Relaxed structures from a DFT study of Zr on Si's site at the quadruple Shockley stacking fault (4,4) on (0001) in SiC (P63mc); 4H polytype

They can include metastable forms, forms that only their symmetry keeps from distorting, and reference structures, such as a clean host or a free molecule. Many lattices were held, and may come from another functional. Learned potentials proposed many of the starting structures, and made any amorphous part.

A periodic cell with the fault and a point defect at one site (144 C, 143 Si and 1 Zr atoms), relaxed in r2SCAN:
288
Lattice="9.2277 -5.3276 0 0 10.6552 0 0 0 30.1986" pbc="T T T"
Si 4.614 -2.665 0.015
Si 7.69 -2.665 0.014
Si 0 -0.001 0.014
Si 3.077 -0.001 0.014
Si 6.152 -0.001 0.017
Si 1.539 2.663 0.015
Si 4.614 2.663 0.015
Si 7.69 2.662 0.014
Si 0 5.326 0.015
Si 3.076 5.327 0.017
Si 6.152 5.327 0.014
Si 1.538 7.99 0.014
C 7.69 -2.665 1.905
C 3.076 -0.001 1.905
C 6.152 -0.001 1.907
C 1.538 2.663 1.905
C 4.614 2.663 1.905
C 7.69 2.662 1.905
C 0 5.326 1.905
C 3.076 5.326 1.907
C 6.152 5.326 1.905
C 1.538 7.99 1.905
C 4.614 7.99 1.905
C 0 10.654 1.905
Si 4.614 -0.889 2.529
Si 7.69 -0.889 2.529
Si 0 1.774 2.528
Si 3.076 1.775 2.528
Si 6.152 1.775 2.529
Si 1.538 4.438 2.529
Si 4.614 4.438 2.529
Si 7.69 4.438 2.528
Si 0 7.102 2.528
Si 3.076 7.102 2.529
Si 6.152 7.102 2.528
Si 1.538 9.766 2.528
C 4.614 -0.889 4.413
C 7.69 -0.889 4.413
C 0 1.774 4.412
C 3.076 1.774 4.413
C 6.152 1.775 4.413
C 1.538 4.438 4.413
C 4.614 4.438 4.413
C 7.69 4.438 4.412
C 0 7.102 4.412
C 3.076 7.102 4.413
C 6.152 7.102 4.413
C 1.538 9.766 4.412
Si 6.152 -1.777 5.043
Si 1.538 0.887 5.043
Si 4.614 0.887 5.043
Si 7.69 0.887 5.043
Si 0 3.55 5.043
Si 3.076 3.55 5.043
Si 6.152 3.551 5.043
Si 1.538 6.214 5.043
Si 4.614 6.214 5.043
Si 7.69 6.214 5.043
Si 0 8.878 5.043
Si 3.075 8.878 5.043
C 6.152 -1.777 6.934
C 1.538 0.887 6.934
C 4.614 0.887 6.934
C 7.69 0.887 6.934
C 0 3.55 6.933
C 3.076 3.55 6.934
C 6.152 3.551 6.933
C 1.538 6.214 6.934
C 4.614 6.214 6.934
C 7.69 6.214 6.934
C 0 8.878 6.934
C 3.075 8.878 6.933
Si 4.613 -0.889 7.557
Si 7.69 -0.889 7.557
Si 0 1.775 7.558
Si 3.076 1.775 7.557
Si 6.152 1.775 7.557
Si 1.538 4.438 7.557
Si 4.614 4.438 7.557
Si 7.69 4.439 7.558
Si 0 7.102 7.557
Si 3.076 7.103 7.557
Si 6.152 7.102 7.557
Si 1.538 9.766 7.558
C 6.152 -3.553 9.443
C 1.538 -0.889 9.443
C 4.614 -0.889 9.441
C 7.69 -0.889 9.441
C 0 1.775 9.443
C 3.076 1.775 9.443
C 6.152 1.775 9.441
C 1.538 4.438 9.441
C 4.614 4.439 9.441
C 7.69 4.439 9.443
C 0 7.103 9.443
C 3.076 7.103 9.441
Si 4.613 -2.664 10.067
Si 7.69 -2.665 10.068
Si 0 -0.001 10.069
Si 3.076 -0.001 10.068
Si 6.152 -0.001 10.065
Si 1.538 2.663 10.068
Si 4.614 2.663 10.067
Si 7.69 2.663 10.068
Si 0 5.326 10.067
Si 3.076 5.327 10.065
Si 6.152 5.327 10.068
Si 1.538 7.991 10.068
C 6.152 0 11.948
C 3.076 5.327 11.948
C 4.614 -2.664 11.953
C 7.69 -2.664 11.954
C 0 0 11.956
C 3.077 0 11.954
C 1.538 2.664 11.954
C 4.615 2.664 11.953
C 7.69 2.663 11.954
C 0 5.327 11.953
C 6.152 5.327 11.954
C 1.538 7.991 11.954
Si 7.69 -4.44 12.58
Si 3.076 -1.776 12.579
Si 6.152 -1.774 12.576
Si 1.539 0.888 12.58
Si 4.617 0.887 12.576
Si 7.689 0.886 12.576
Si 0 3.551 12.58
Si 3.077 3.554 12.576
Si 6.152 3.551 12.579
Si 1.54 6.213 12.576
Si 4.612 6.215 12.576
Si 0 8.879 12.58
C 7.688 -4.438 14.466
C 3.077 -1.776 14.466
C 6.15 -1.772 14.459
C 1.541 0.889 14.467
C 4.619 0.887 14.459
C 7.688 0.884 14.459
C 0.001 3.552 14.466
C 3.079 3.556 14.459
C 6.153 3.552 14.466
C 1.541 6.211 14.459
C 4.61 6.215 14.459
C 0.001 8.876 14.466
Si 6.142 -3.546 15.083
Si 1.539 -0.888 15.096
Si 4.613 -0.886 15.096
Si 7.689 -0.89 15.096
Si 0.001 1.777 15.096
Si 3.087 1.782 15.083
Si 6.155 1.776 15.096
Si 1.54 4.437 15.096
Si 4.616 4.442 15.096
Si 7.69 4.439 15.096
Si 0.001 7.091 15.083
Si 3.074 7.103 15.096
C 6.129 -3.538 16.961
C 1.538 -0.887 16.991
C 4.61 -0.882 16.99
C 7.688 -0.895 16.99
C 0.001 1.775 16.991
C 3.1 1.79 16.961
C 6.16 1.777 16.99
C 1.542 4.433 16.99
C 4.619 4.445 16.99
C 7.692 4.44 16.991
C 0.001 7.076 16.961
C 3.07 7.104 16.99
Si 7.658 -4.421 17.585
Si 3.074 -1.775 17.618
Si 6.144 -1.772 17.615
Si 1.571 0.907 17.584
Si 4.623 0.894 17.615
Si 7.691 0.878 17.615
Si 0.001 3.549 17.618
Si 3.086 3.556 17.615
Si 6.155 3.553 17.618
Si 1.538 6.206 17.615
Si 4.607 6.221 17.615
Si 0.001 8.842 17.584
C 7.513 -4.337 19.433
C 1.717 0.99 19.433
C 0.001 8.674 19.433
C 3.071 -1.772 19.507
C 6.128 -1.752 19.507
C 4.648 0.898 19.507
C 7.683 0.854 19.507
C 0.001 3.545 19.507
C 3.102 3.575 19.507
C 6.159 3.555 19.508
C 1.547 6.182 19.507
C 4.582 6.225 19.507
Si 4.608 -2.66 20.137
Si 7.659 -2.631 20.131
Zr 0.001 0 20.142
Si 3.121 0.011 20.13
Si 6.153 0 20.139
Si 7.678 2.619 20.131
Si 1.571 2.696 20.13
Si 4.622 2.668 20.137
Si 0.001 5.319 20.137
Si 3.077 5.328 20.138
Si 6.108 5.339 20.13
Si 1.551 7.947 20.131
C 4.615 -2.664 22.028
C 7.691 -2.664 22.028
C 3.076 0 22.028
C 6.153 0 22.03
C 1.538 2.664 22.028
C 4.615 2.664 22.028
C 7.691 2.664 22.028
C 0.001 5.327 22.028
C 3.077 5.327 22.03
C 6.153 5.327 22.028
C 1.539 7.992 22.028
C 0.001 0 22.255
Si 6.153 -3.552 22.657
Si 1.555 -0.897 22.705
Si 4.616 -0.889 22.659
Si 7.691 -0.886 22.659
Si 0.001 1.794 22.705
Si 3.077 1.776 22.657
Si 6.151 1.775 22.659
Si 1.539 4.442 22.659
Si 4.613 4.438 22.659
Si 7.675 4.43 22.705
Si 0.001 7.103 22.657
Si 3.079 7.103 22.659
C 6.154 -3.553 24.546
C 4.617 -0.89 24.547
C 7.692 -0.885 24.547
C 3.075 1.775 24.546
C 6.15 1.775 24.547
C 1.538 4.442 24.547
C 4.613 4.437 24.547
C 0.001 7.104 24.546
C 3.08 7.103 24.547
C 1.557 -0.899 24.582
C 0.001 1.796 24.582
C 7.672 4.429 24.582
Si 7.689 -4.439 25.189
Si 3.088 -1.783 25.195
Si 6.155 -1.776 25.178
Si 1.541 0.889 25.189
Si 4.614 0.885 25.178
Si 7.689 0.89 25.178
Si 6.141 3.545 25.195
Si 0.001 3.564 25.195
Si 3.074 3.551 25.178
Si 1.54 6.217 25.178
Si 4.616 6.213 25.178
Si 0.001 8.877 25.189
C 7.689 -4.44 27.078
C 3.083 -1.78 27.083
C 6.154 -1.776 27.071
C 1.54 0.888 27.078
C 4.614 0.886 27.071
C 7.689 0.889 27.071
C 6.146 3.547 27.083
C 0.001 3.559 27.083
C 3.075 3.551 27.071
C 1.54 6.216 27.071
C 4.615 6.213 27.071
C 0.001 8.878 27.078
Si 6.152 -3.552 27.698
Si 1.541 -0.89 27.699
Si 4.617 -0.889 27.7
Si 7.69 -0.886 27.7
Si 0.001 1.778 27.699
Si 3.077 1.775 27.698
Si 6.15 1.773 27.7
Si 1.539 4.442 27.7
Si 4.611 4.438 27.699
Si 7.688 4.438 27.699
Si 0.001 7.102 27.698
Si 3.079 7.101 27.7
C 6.151 -3.552 29.582
C 1.539 -0.889 29.583
C 4.615 -0.888 29.584
C 7.689 -0.888 29.584
C 0 1.776 29.583
C 3.077 1.775 29.582
C 6.152 1.774 29.584
C 1.539 4.44 29.584
C 4.613 4.439 29.584
C 7.69 4.438 29.583
C 0 7.102 29.582
C 3.076 7.101 29.584

A periodic cell with the fault and a point defect at one site (144 C, 143 Si and 1 Zr atoms), relaxed in r2SCAN:
288
Lattice="9.2277 -5.3276 0 0 10.6552 0 0 0 30.1986" pbc="T T T"
Si 7.681 -2.663 0.003
Si 9.222 0.007 0.003
Si 7.699 2.664 0.003
Si 6.157 5.335 0.003
Si 1.534 7.983 0.003
Si 4.617 7.983 0.003
C 3.076 -0.234 1.819
C 1.336 2.78 1.819
C 4.816 2.78 1.819
C 7.652 -2.655 1.898
C 0.008 0.004 1.894
C 6.144 0.004 1.894
C 9.201 0.028 1.898
C 7.728 2.672 1.898
C 3.076 5.318 1.894
C 6.179 5.356 1.898
C 1.527 7.953 1.898
C 4.625 7.953 1.898
Si 6.152 -3.552 2.531
Si 9.177 -3.54 2.52
Si 4.629 -0.938 2.52
Si 7.682 -0.884 2.524
Zr 3.076 1.775 2.456
Si 6.203 1.787 2.52
Si 7.697 4.443 2.524
Si 1.502 4.477 2.52
Si 4.65 4.477 2.52
Si 0 7.103 2.531
Si 3.076 7.095 2.524
Si 1.523 9.717 2.52
C 6.152 -3.552 4.418
C 9.226 -3.552 4.413
C 4.615 -0.891 4.413
C 7.689 -0.888 4.414
C 6.154 1.776 4.413
C 1.537 4.441 4.413
C 4.615 4.441 4.413
C 7.691 4.44 4.413
C 0 7.103 4.418
C 3.076 7.102 4.414
C 1.537 9.765 4.413
C 3.076 1.775 4.591
Si -0.001 3.552 5.048
Si 6.153 3.552 5.048
Si 3.076 8.878 5.048
Si 6.153 -1.778 5.05
Si 1.527 0.881 5.08
Si 4.625 0.881 5.08
Si 7.692 0.887 5.05
Si 9.227 3.55 5.05
Si 3.076 3.564 5.08
Si 1.537 6.217 5.05
Si 4.615 6.217 5.05
Si 7.688 6.215 5.05
C 3.076 -1.774 6.943
C 6.154 -1.778 6.943
C 7.692 0.886 6.943
C 9.226 3.55 6.943
C 0.002 3.55 6.943
C 6.15 3.55 6.943
C 1.538 6.217 6.943
C 4.614 6.217 6.943
C 7.688 6.214 6.943
C 1.523 0.879 6.967
C 4.629 0.879 6.967
C 3.076 3.569 6.967
Si 6.152 -3.552 7.568
Si 9.222 -3.553 7.577
Si 4.618 -0.893 7.577
Si 7.691 -0.889 7.568
Si 3.076 1.775 7.564
Si 6.158 1.774 7.577
Si 1.536 4.445 7.577
Si 4.616 4.445 7.577
Si 7.689 4.438 7.568
Si 0 7.103 7.568
Si 3.076 7.104 7.568
Si 1.534 9.762 7.577
C 6.152 -3.552 9.455
C 9.225 -3.55 9.46
C 4.614 -0.892 9.46
C 7.689 -0.888 9.455
C 3.076 1.776 9.455
C 6.155 1.777 9.46
C 1.535 4.441 9.46
C 4.617 4.441 9.46
C 7.69 4.44 9.455
C 0 7.103 9.455
C 3.076 7.103 9.455
C 1.538 9.763 9.46
Si 7.688 -2.663 10.084
Si 0 0 10.083
Si 3.076 0 10.082
Si 6.152 0 10.083
Si 9.226 0 10.084
Si 1.538 2.664 10.082
Si 4.614 2.663 10.082
Si 7.691 2.665 10.084
Si 3.076 5.327 10.083
Si 6.154 5.328 10.084
Si 1.538 7.989 10.084
Si 4.614 7.989 10.084
C 7.689 -2.663 11.97
C 0 0 11.969
C 3.076 0 11.969
C 6.152 0 11.969
C 1.538 2.664 11.969
C 4.614 2.664 11.969
C 7.691 2.664 11.97
C -0.001 5.328 11.97
C 3.076 5.328 11.969
C 6.153 5.328 11.97
C 1.538 7.99 11.97
C 4.614 7.99 11.97
Si 7.69 -4.439 12.595
Si 3.076 -1.776 12.594
Si 6.151 -1.776 12.595
Si 1.538 0.888 12.594
Si 4.614 0.888 12.594
Si 7.69 0.888 12.594
Si 0 3.552 12.594
Si 3.076 3.551 12.594
Si 6.152 3.552 12.594
Si 1.538 6.215 12.595
Si 4.614 6.215 12.595
Si 0.001 8.879 12.595
C 7.69 -4.439 14.48
C 3.076 -1.776 14.479
C 6.152 -1.776 14.48
C 1.538 0.888 14.479
C 4.614 0.888 14.479
C 7.69 0.888 14.48
C 0 3.552 14.479
C 3.076 3.552 14.479
C 6.152 3.552 14.479
C 1.538 6.215 14.48
C 4.614 6.215 14.48
C 0 8.88 14.48
Si 6.152 -3.552 15.11
Si 1.538 -0.888 15.11
Si 4.614 -0.888 15.11
Si 7.69 -0.888 15.109
Si 0 1.776 15.11
Si 3.076 1.776 15.109
Si 6.152 1.776 15.11
Si 1.538 4.44 15.11
Si 4.614 4.44 15.11
Si 7.69 4.44 15.11
Si 0 7.104 15.11
Si 3.076 7.104 15.109
C 6.152 -3.551 17.001
C 1.538 -0.888 17.001
C 4.614 -0.887 17.001
C 7.69 -0.888 17.001
C 0 1.776 17.001
C 3.076 1.776 17.001
C 6.152 1.776 17.001
C 1.538 4.44 17.001
C 4.614 4.44 17.001
C 7.69 4.44 17.001
C 0 7.104 17.001
C 3.076 7.104 17.001
Si 7.69 -4.44 17.625
Si 3.076 -1.775 17.625
Si 6.152 -1.775 17.624
Si 1.538 0.888 17.625
Si 4.614 0.888 17.625
Si 7.69 0.888 17.624
Si 0 3.552 17.625
Si 3.076 3.552 17.625
Si 6.152 3.552 17.625
Si 1.538 6.216 17.624
Si 4.614 6.216 17.624
Si 0 8.88 17.624
C 7.69 -4.44 19.51
C 3.076 -1.775 19.51
C 6.152 -1.776 19.51
C 1.538 0.888 19.511
C 4.614 0.888 19.511
C 7.69 0.888 19.51
C 0 3.552 19.51
C 3.076 3.552 19.511
C 6.151 3.552 19.51
C 1.538 6.216 19.51
C 4.614 6.216 19.51
C 0 8.88 19.51
Si 4.614 -2.663 20.136
Si 7.69 -2.664 20.136
Si 0 0 20.136
Si 3.076 0 20.137
Si 6.152 0 20.136
Si 1.538 2.664 20.137
Si 4.614 2.664 20.137
Si 7.689 2.664 20.136
Si 0 5.328 20.136
Si 3.076 5.328 20.136
Si 6.151 5.328 20.136
Si 1.538 7.992 20.136
C 4.614 -2.663 22.022
C 7.69 -2.664 22.022
C 0 0 22.022
C 3.076 0 22.023
C 6.151 0 22.022
C 1.538 2.664 22.023
C 4.613 2.664 22.023
C 7.689 2.663 22.022
C 0 5.327 22.022
C 3.076 5.327 22.022
C 6.151 5.327 22.022
C 1.538 7.992 22.022
Si 6.151 -3.552 22.645
Si 1.538 -0.887 22.648
Si 4.614 -0.887 22.648
Si 7.69 -0.888 22.646
Si 0 1.775 22.649
Si 3.076 1.776 22.649
Si 6.151 1.775 22.649
Si 1.538 4.439 22.649
Si 4.613 4.439 22.649
Si 7.689 4.439 22.646
Si 0 7.103 22.645
Si 3.076 7.104 22.646
C 6.151 -3.552 24.53
C 1.537 -0.887 24.535
C 4.614 -0.887 24.535
C 7.69 -0.889 24.53
C 0 1.775 24.535
C 3.076 1.776 24.536
C 6.151 1.775 24.535
C 1.538 4.439 24.535
C 4.612 4.439 24.535
C 7.689 4.439 24.53
C -0.001 7.103 24.53
C 3.075 7.104 24.53
Si 6.153 -1.777 25.161
Si 9.227 -1.776 25.163
Si 1.539 0.889 25.168
Si 4.612 0.889 25.168
Si 7.691 0.886 25.161
Si 3.075 3.549 25.169
Si 6.152 3.552 25.163
Si 9.225 3.551 25.161
Si 1.538 6.217 25.161
Si 4.613 6.217 25.161
Si 7.688 6.214 25.161
Si 3.075 8.879 25.163
C 6.156 -1.778 27.05
C 7.693 0.885 27.05
C 9.223 3.55 27.05
C 1.538 6.22 27.05
C 4.613 6.22 27.05
C 7.686 6.212 27.05
C 3.076 -1.776 27.054
C 1.539 0.889 27.065
C 4.612 0.889 27.065
C 3.076 3.549 27.065
C 0 3.551 27.054
C 6.151 3.551 27.054
Si 6.151 -3.552 27.677
Si 9.22 -3.555 27.673
Si 4.619 -0.894 27.673
Si 7.691 -0.889 27.68
Si 3.076 1.776 27.704
Si 6.159 1.773 27.673
Si 1.536 4.447 27.673
Si 4.615 4.447 27.673
Si 7.688 4.438 27.679
Si 0 7.103 27.677
Si 3.076 7.105 27.679
Si 1.532 9.762 27.673
C 6.152 -3.552 29.561
C 9.211 -3.557 29.551
C 4.626 -0.9 29.551
C 7.69 -0.889 29.568
C 3.076 1.775 29.626
C 6.168 1.77 29.551
C 7.689 4.439 29.568
C 1.534 4.456 29.551
C 4.617 4.456 29.551
C 0 7.103 29.561
C 3.076 7.104 29.568
C 1.525 9.755 29.551
Si 3.076 -0.057 30.177
Si 0 -0.001 30.196
Si 6.152 -0.001 30.195
Si 1.489 2.692 30.177
Si 4.663 2.692 30.177
Si 3.076 5.328 30.195

A periodic cell with the fault and a point defect at one site (144 C, 143 Si and 1 Zr atoms), relaxed in r2SCAN:
288
Lattice="9.2277 -5.3276 0 0 10.6552 0 0 0 30.1986" pbc="T T T"
Si 4.623 -2.669 0.006
Si 7.682 -2.616 0
Zr 0 0 0.008
Si 3.121 -0.016 0
Si 6.152 0 0.007
Si 7.653 2.634 0
Si 1.546 2.712 0
Si 4.605 2.659 0.006
Si 0 5.339 0.006
Si 3.076 5.328 0.007
Si 6.107 5.311 0
Si 1.575 7.961 0
C 4.616 -2.664 1.902
C 7.693 -2.66 1.903
C 3.078 -0.003 1.903
C 6.152 0 1.904
C 1.536 2.668 1.903
C 4.613 2.663 1.902
C 7.686 2.665 1.903
C 0 5.33 1.902
C 3.076 5.328 1.904
C 6.151 5.324 1.903
C 1.543 7.993 1.903
C 0 0.001 2.112
Si 6.153 -3.552 2.527
Si 4.617 -0.89 2.532
Si 7.691 -0.883 2.532
Si 3.075 1.776 2.527
Si 6.148 1.775 2.532
Si 1.538 4.444 2.532
Si 4.611 4.438 2.532
Si 0 7.105 2.527
Si 3.08 7.103 2.532
Si 1.556 -0.898 2.577
Si 0 1.797 2.577
Si 7.672 4.43 2.577
C 6.154 -3.553 4.416
C 4.617 -0.89 4.42
C 7.691 -0.884 4.42
C 3.074 1.775 4.416
C 6.149 1.776 4.42
C 1.537 4.443 4.419
C 4.612 4.438 4.42
C 0.001 7.106 4.416
C 3.08 7.103 4.42
C 1.555 -0.897 4.453
C 0.001 1.795 4.453
C 7.674 4.43 4.453
Si 7.688 -4.438 5.062
Si 3.087 -1.781 5.067
Si 6.155 -1.776 5.05
Si 1.54 0.889 5.062
Si 4.613 0.886 5.05
Si 7.689 0.891 5.05
Si 6.142 3.546 5.067
Si 0.001 3.564 5.067
Si 3.074 3.552 5.05
Si 1.54 6.218 5.05
Si 4.616 6.214 5.05
Si 0.001 8.878 5.062
C 6.155 -1.776 6.943
C 4.613 0.887 6.943
C 7.69 0.89 6.943
C 3.075 3.552 6.943
C 1.54 6.218 6.943
C 4.616 6.214 6.943
C 7.69 -4.439 6.951
C 3.083 -1.779 6.954
C 1.539 0.889 6.951
C 6.146 3.548 6.954
C 0.001 3.559 6.954
C 0.001 8.879 6.951
Si 6.152 -3.551 7.57
Si 1.541 -0.889 7.572
Si 4.617 -0.888 7.572
Si 7.69 -0.885 7.572
Si 0.001 1.779 7.572
Si 3.077 1.777 7.57
Si 6.15 1.774 7.572
Si 1.539 4.443 7.572
Si 4.612 4.439 7.572
Si 7.688 4.439 7.572
Si 0.001 7.103 7.57
Si 3.079 7.102 7.572
C 6.152 -3.551 9.455
C 1.539 -0.888 9.456
C 4.616 -0.887 9.457
C 7.689 -0.887 9.457
C 0.001 1.777 9.456
C 3.077 1.776 9.455
C 6.152 1.775 9.457
C 1.54 4.441 9.457
C 4.613 4.44 9.457
C 7.69 4.44 9.456
C 0.001 7.103 9.455
C 3.077 7.102 9.457
Si 4.614 -2.664 10.082
Si 7.69 -2.663 10.081
Si 0.001 0 10.081
Si 3.077 0 10.081
Si 6.152 0 10.084
Si 1.539 2.664 10.081
Si 4.615 2.664 10.082
Si 7.69 2.663 10.081
Si 0.001 5.328 10.082
Si 3.077 5.328 10.084
Si 6.152 5.328 10.081
Si 1.539 7.991 10.081
C 4.614 -2.664 11.967
C 7.69 -2.664 11.967
C 0.001 0 11.967
C 3.077 0 11.967
C 6.152 0 11.969
C 1.539 2.664 11.967
C 4.615 2.664 11.967
C 7.69 2.664 11.967
C 0.001 5.327 11.967
C 3.077 5.328 11.969
C 6.152 5.328 11.967
C 1.539 7.991 11.967
Si 7.69 -4.44 12.592
Si 3.076 -1.776 12.592
Si 6.152 -1.776 12.593
Si 1.539 0.888 12.592
Si 4.614 0.888 12.593
Si 7.69 0.888 12.593
Si 0.001 3.551 12.592
Si 3.077 3.552 12.593
Si 6.153 3.552 12.592
Si 1.538 6.215 12.593
Si 4.615 6.216 12.593
Si 0.001 8.879 12.592
C 7.691 -4.44 14.477
C 3.076 -1.776 14.477
C 6.153 -1.776 14.477
C 1.538 0.888 14.477
C 4.614 0.888 14.477
C 7.69 0.888 14.477
C 0.001 3.552 14.477
C 3.077 3.552 14.477
C 6.153 3.552 14.477
C 1.539 6.216 14.477
C 4.615 6.216 14.477
C 0.001 8.88 14.477
Si 6.153 -3.552 15.107
Si 1.539 -0.888 15.107
Si 4.614 -0.888 15.107
Si 7.691 -0.888 15.107
Si 0.001 1.776 15.107
Si 3.076 1.776 15.107
Si 6.152 1.776 15.107
Si 1.538 4.44 15.107
Si 4.615 4.44 15.107
Si 7.69 4.44 15.107
Si 0.001 7.104 15.107
Si 3.077 7.104 15.107
C 6.153 -3.552 16.997
C 1.539 -0.888 16.998
C 4.615 -0.888 16.997
C 7.691 -0.887 16.997
C 0.001 1.776 16.998
C 3.076 1.776 16.997
C 6.152 1.776 16.997
C 1.539 4.44 16.997
C 4.615 4.44 16.998
C 7.69 4.44 16.998
C 0.001 7.104 16.997
C 3.077 7.104 16.997
Si 7.691 -4.439 17.622
Si 3.077 -1.776 17.621
Si 6.153 -1.776 17.621
Si 1.538 0.888 17.622
Si 4.614 0.888 17.621
Si 7.691 0.889 17.621
Si 0.001 3.552 17.621
Si 3.076 3.552 17.621
Si 6.153 3.552 17.621
Si 1.539 6.216 17.621
Si 4.615 6.216 17.621
Si 0.001 8.88 17.622
C 7.69 -4.439 19.507
C 3.076 -1.775 19.507
C 6.153 -1.776 19.505
C 1.538 0.889 19.507
C 4.614 0.889 19.505
C 7.69 0.889 19.505
C 0.001 3.553 19.507
C 3.076 3.552 19.505
C 6.152 3.552 19.507
C 1.538 6.217 19.505
C 4.615 6.216 19.505
C 0 8.88 19.507
Si 4.615 -2.663 20.131
Si 7.69 -2.663 20.132
Si 0 0.001 20.133
Si 3.076 0.001 20.133
Si 6.152 0.001 20.129
Si 1.539 2.665 20.132
Si 4.614 2.664 20.131
Si 7.69 2.665 20.132
Si 0.001 5.329 20.131
Si 3.076 5.328 20.129
Si 6.152 5.328 20.132
Si 1.538 7.992 20.133
C 4.614 -2.663 22.017
C 7.69 -2.663 22.019
C 0 0.001 22.02
C 3.076 0.001 22.019
C 6.152 0.001 22.012
C 1.538 2.665 22.019
C 4.614 2.664 22.017
C 7.69 2.665 22.019
C 0 5.329 22.017
C 3.076 5.329 22.012
C 6.152 5.329 22.019
C 1.538 7.993 22.019
Si 6.152 -3.551 22.644
Si 1.538 -0.887 22.644
Si 4.616 -0.886 22.64
Si 7.688 -0.885 22.64
Si 0 1.777 22.644
Si 3.076 1.777 22.644
Si 6.151 1.774 22.64
Si 1.54 4.443 22.64
Si 4.612 4.441 22.64
Si 7.69 4.44 22.644
Si 0 7.105 22.644
Si 3.077 7.102 22.64
C 6.152 -3.551 24.53
C 1.54 -0.888 24.531
C 4.619 -0.887 24.524
C 7.687 -0.883 24.524
C 0 1.78 24.531
C 3.076 1.777 24.53
C 6.15 1.772 24.524
C 1.541 4.445 24.524
C 4.609 4.441 24.524
C 7.687 4.439 24.531
C 0 7.105 24.53
C 3.078 7.1 24.524
Si 3.086 -1.781 25.147
Si 6.141 3.546 25.147
Si 0 3.565 25.147
Si 7.689 -4.438 25.161
Si 6.155 -1.775 25.161
Si 1.538 0.889 25.16
Si 4.612 0.886 25.16
Si 7.688 0.891 25.16
Si 3.073 3.553 25.16
Si 1.539 6.219 25.16
Si 4.615 6.214 25.161
Si 0 8.88 25.16
C 3.1 -1.789 27.025
C 6.128 3.539 27.025
C 0 3.58 27.025
C 7.691 -4.44 27.056
C 6.159 -1.776 27.055
C 1.536 0.888 27.056
C 4.609 0.883 27.055
C 7.687 0.896 27.055
C 3.069 3.551 27.055
C 1.541 6.223 27.055
C 4.619 6.21 27.055
C 0 8.882 27.056
Si 1.571 -0.906 27.649
Si 0 1.815 27.65
Si 7.657 4.421 27.649
Si 6.155 -3.553 27.683
Si 4.623 -0.893 27.679
Si 7.691 -0.877 27.679
Si 3.073 1.775 27.683
Si 6.142 1.772 27.679
Si 4.605 4.434 27.679
Si 1.537 4.451 27.679
Si 0 7.108 27.683
Si 3.086 7.1 27.679
C 1.718 -0.991 29.497
C 0 1.984 29.497
C 7.51 4.336 29.497
C 6.16 -3.556 29.574
C 4.648 -0.898 29.569
C 7.682 -0.852 29.569
C 3.068 1.772 29.574
C 6.125 1.752 29.569
C 4.579 4.429 29.569
C 1.546 4.476 29.569
C 0 7.113 29.574
C 3.103 7.079 29.569
